Relaxed structures from a DFT study of BO adsorbed on Ir(211)

They can include metastable forms and reference structures, such as a clean host or a free molecule. Learned potentials proposed many of the starting structures, and made any amorphous part.

A slab (BIr72O), relaxed in rev-vdW-DF2 with the first 36 atoms held:
74
Lattice="10.5678 0 0 -2.1136 10.3543 0 0 0 25" pbc="T T F"
Ir 9.511 0.863 6
Ir 7.397 2.589 6
Ir 5.284 4.314 6
Ir 3.17 6.04 6
Ir 1.057 7.766 6
Ir -1.057 9.492 6
Ir 3.523 0 6.788
Ir 1.409 1.726 6.788
Ir -0.705 3.451 6.788
Ir 7.75 5.177 6.788
Ir 5.636 6.903 6.788
Ir 3.523 8.629 6.788
Ir 5.988 0.863 7.575
Ir 3.875 2.589 7.575
Ir 1.761 4.314 7.575
Ir -0.352 6.04 7.575
Ir 8.102 7.766 7.575
Ir 5.988 9.492 7.575
Ir 0 0 8.363
Ir 8.454 1.726 8.363
Ir 6.341 3.451 8.363
Ir 4.227 5.177 8.363
Ir 2.114 6.903 8.363
Ir 0 8.629 8.363
Ir 2.466 0.863 9.151
Ir 0.352 2.589 9.151
Ir 8.806 4.314 9.151
Ir 6.693 6.04 9.151
Ir 4.579 7.766 9.151
Ir 2.466 9.492 9.151
Ir 7.045 0 9.938
Ir 4.932 1.726 9.938
Ir 2.818 3.451 9.938
Ir 0.705 5.177 9.938
Ir -1.409 6.903 9.938
Ir 7.045 8.629 9.938
Ir 9.507 0.831 10.687
Ir 7.386 2.574 10.705
Ir 5.254 4.304 10.687
Ir 3.15 6.028 10.718
Ir 1.046 7.753 10.711
Ir -1.065 9.469 10.718
Ir 1.389 1.697 11.458
Ir 9.833 3.426 11.478
Ir 7.731 5.142 11.478
Ir 5.612 6.878 11.458
Ir 3.504 8.61 11.456
Ir 1.394 10.332 11.456
Ir 5.985 0.859 12.244
Ir 3.89 2.591 12.261
Ir 1.76 4.33 12.256
Ir -0.344 6.051 12.255
Ir 8.117 7.767 12.256
Ir 5.987 9.507 12.261
Ir 8.503 1.696 13.121
Ir 6.302 3.493 13.121
Ir 4.223 5.183 13.121
Ir -2.107 10.351 13.121
Ir 2.119 6.907 13.155
Ir 0.003 8.635 13.155
Ir 2.485 0.861 13.783
Ir 0.378 2.573 13.787
Ir 6.673 6.062 13.786
Ir 4.573 7.784 13.783
Ir 2.447 9.469 13.782
Ir 8.769 4.268 13.917
Ir 2.762 3.392 14.504
Ir 0.646 5.09 14.501
Ir 9.085 6.828 14.501
Ir 6.998 8.561 14.504
Ir 4.862 1.691 14.552
Ir 4.912 10.279 14.552
B 7.441 2.642 14.712
O 6.811 1.87 15.644

A slab (BIr72O), relaxed in rev-vdW-DF2 with the first 36 atoms held:
74
Lattice="10.5678 0 0 -2.1136 10.3543 0 0 0 25" pbc="T T F"
Ir 9.511 0.863 6
Ir 7.397 2.589 6
Ir 5.284 4.314 6
Ir 3.17 6.04 6
Ir 1.057 7.766 6
Ir -1.057 9.492 6
Ir 3.523 0 6.788
Ir 1.409 1.726 6.788
Ir -0.705 3.451 6.788
Ir 7.75 5.177 6.788
Ir 5.636 6.903 6.788
Ir 3.523 8.629 6.788
Ir 5.988 0.863 7.575
Ir 3.875 2.589 7.575
Ir 1.761 4.314 7.575
Ir -0.352 6.04 7.575
Ir 8.102 7.766 7.575
Ir 5.988 9.492 7.575
Ir 0 0 8.363
Ir 8.454 1.726 8.363
Ir 6.341 3.451 8.363
Ir 4.227 5.177 8.363
Ir 2.114 6.903 8.363
Ir 0 8.629 8.363
Ir 2.466 0.863 9.151
Ir 0.352 2.589 9.151
Ir 8.806 4.314 9.151
Ir 6.693 6.04 9.151
Ir 4.579 7.766 9.151
Ir 2.466 9.492 9.151
Ir 7.045 0 9.938
Ir 4.932 1.726 9.938
Ir 2.818 3.451 9.938
Ir 0.705 5.177 9.938
Ir -1.409 6.903 9.938
Ir 7.045 8.629 9.938
Ir 9.495 0.843 10.717
Ir 7.382 2.564 10.715
Ir 5.266 4.294 10.722
Ir 3.156 6.024 10.719
Ir 1.041 7.746 10.719
Ir -1.072 9.474 10.718
Ir 1.393 1.704 11.458
Ir 9.846 3.425 11.455
Ir 7.729 5.147 11.46
Ir 5.617 6.878 11.453
Ir 3.505 8.606 11.451
Ir 1.386 10.331 11.461
Ir 1.768 4.323 12.245
Ir 5.977 0.881 12.286
Ir 3.879 2.595 12.284
Ir -0.338 6.04 12.262
Ir 8.111 7.772 12.255
Ir 5.991 9.503 12.258
Ir 0.008 0 13.148
Ir 8.455 1.728 13.144
Ir 6.347 3.455 13.126
Ir 4.225 5.173 13.144
Ir 0.003 8.627 13.149
Ir 2.118 6.91 13.15
Ir 2.45 0.84 13.784
Ir 0.323 2.568 13.77
Ir 8.802 4.303 13.778
Ir 6.688 6.033 13.776
Ir 4.576 7.74 13.772
Ir 2.461 9.47 13.77
Ir 0.651 5.101 14.5
Ir 9.104 6.827 14.5
Ir 6.99 8.558 14.501
Ir 4.896 10.255 14.5
Ir 4.961 1.626 14.563
Ir 2.726 3.409 14.556
B 3.783 2.802 16.12
O 4.694 2.144 16.715

A slab (BIr72O), relaxed in rev-vdW-DF2 with the first 36 atoms held:
74
Lattice="10.5678 0 0 -2.1136 10.3543 0 0 0 25" pbc="T T F"
Ir 9.511 0.863 6
Ir 7.397 2.589 6
Ir 5.284 4.314 6
Ir 3.17 6.04 6
Ir 1.057 7.766 6
Ir -1.057 9.492 6
Ir 3.523 0 6.788
Ir 1.409 1.726 6.788
Ir -0.705 3.451 6.788
Ir 7.75 5.177 6.788
Ir 5.636 6.903 6.788
Ir 3.523 8.629 6.788
Ir 5.988 0.863 7.575
Ir 3.875 2.589 7.575
Ir 1.761 4.314 7.575
Ir -0.352 6.04 7.575
Ir 8.102 7.766 7.575
Ir 5.988 9.492 7.575
Ir 0 0 8.363
Ir 8.454 1.726 8.363
Ir 6.341 3.451 8.363
Ir 4.227 5.177 8.363
Ir 2.114 6.903 8.363
Ir 0 8.629 8.363
Ir 2.466 0.863 9.151
Ir 0.352 2.589 9.151
Ir 8.806 4.314 9.151
Ir 6.693 6.04 9.151
Ir 4.579 7.766 9.151
Ir 2.466 9.492 9.151
Ir 7.045 0 9.938
Ir 4.932 1.726 9.938
Ir 2.818 3.451 9.938
Ir 0.705 5.177 9.938
Ir -1.409 6.903 9.938
Ir 7.045 8.629 9.938
Ir 9.498 0.845 10.72
Ir 7.386 2.571 10.721
Ir 5.266 4.294 10.718
Ir 3.158 6.017 10.714
Ir 1.045 7.74 10.705
Ir -1.078 9.477 10.71
Ir 3.506 8.603 11.446
Ir 1.379 1.692 11.468
Ir 9.842 3.427 11.457
Ir 7.724 5.152 11.454
Ir 5.614 6.877 11.461
Ir 1.38 10.326 11.454
Ir 5.998 0.871 12.249
Ir 8.103 7.763 12.243
Ir 3.885 2.595 12.256
Ir 1.765 4.316 12.255
Ir -0.359 6.051 12.27
Ir 5.995 9.492 12.251
Ir 8.464 1.715 13.139
Ir 6.358 3.447 13.147
Ir 4.243 5.173 13.145
Ir 2.099 6.899 13.138
Ir 0.034 8.63 13.07
Ir 0.043 0.005 13.316
Ir 2.505 0.884 13.79
Ir 0.336 2.591 13.784
Ir 8.803 4.33 13.781
Ir 6.687 6.022 13.779
Ir 4.503 7.731 13.767
Ir 2.476 9.483 13.777
Ir 4.9 1.662 14.498
Ir 2.766 3.405 14.503
Ir 0.668 5.098 14.503
Ir 6.911 8.551 14.497
Ir 4.874 10.27 14.494
Ir 9.139 6.831 14.573
B -1.63 9.148 14.982
O -0.985 8.484 15.912

A slab (BIr72O), relaxed in rev-vdW-DF2 with the first 36 atoms held:
74
Lattice="10.5678 0 0 -2.1136 10.3543 0 0 0 25" pbc="T T F"
Ir 9.511 0.863 6
Ir 7.397 2.589 6
Ir 5.284 4.314 6
Ir 3.17 6.04 6
Ir 1.057 7.766 6
Ir -1.057 9.492 6
Ir 3.523 0 6.788
Ir 1.409 1.726 6.788
Ir -0.705 3.451 6.788
Ir 7.75 5.177 6.788
Ir 5.636 6.903 6.788
Ir 3.523 8.629 6.788
Ir 5.988 0.863 7.575
Ir 3.875 2.589 7.575
Ir 1.761 4.314 7.575
Ir -0.352 6.04 7.575
Ir 8.102 7.766 7.575
Ir 5.988 9.492 7.575
Ir 0 0 8.363
Ir 8.454 1.726 8.363
Ir 6.341 3.451 8.363
Ir 4.227 5.177 8.363
Ir 2.114 6.903 8.363
Ir 0 8.629 8.363
Ir 2.466 0.863 9.151
Ir 0.352 2.589 9.151
Ir 8.806 4.314 9.151
Ir 6.693 6.04 9.151
Ir 4.579 7.766 9.151
Ir 2.466 9.492 9.151
Ir 7.045 0 9.938
Ir 4.932 1.726 9.938
Ir 2.818 3.451 9.938
Ir 0.705 5.177 9.938
Ir -1.409 6.903 9.938
Ir 7.045 8.629 9.938
Ir 9.498 0.846 10.719
Ir 7.381 2.567 10.722
Ir 5.263 4.295 10.716
Ir 3.155 6.02 10.717
Ir 1.043 7.747 10.719
Ir -1.073 9.472 10.719
Ir 1.391 1.704 11.452
Ir 9.843 3.428 11.453
Ir 7.724 5.15 11.46
Ir 5.613 6.881 11.456
Ir 3.505 8.608 11.459
Ir 1.391 10.327 11.461
Ir 5.995 9.5 12.246
Ir 5.994 0.869 12.284
Ir 3.896 2.582 12.286
Ir 1.772 4.319 12.258
Ir -0.348 6.05 12.255
Ir 8.099 7.78 12.262
Ir 8.45 1.723 13.144
Ir 6.343 3.458 13.126
Ir 4.23 5.179 13.144
Ir 2.113 6.911 13.148
Ir -0.003 8.631 13.149
Ir 0.007 0.006 13.15
Ir 2.446 0.855 13.769
Ir 0.329 2.58 13.772
Ir 8.801 4.308 13.775
Ir 6.683 6.033 13.778
Ir 4.566 7.733 13.77
Ir 2.447 9.471 13.784
Ir 2.728 3.397 14.501
Ir 0.646 5.108 14.501
Ir 9.096 6.834 14.5
Ir 6.982 8.56 14.5
Ir 4.829 1.734 14.563
Ir 4.909 10.255 14.556
B 6.215 0.814 16.12
O 5.388 1.573 16.718
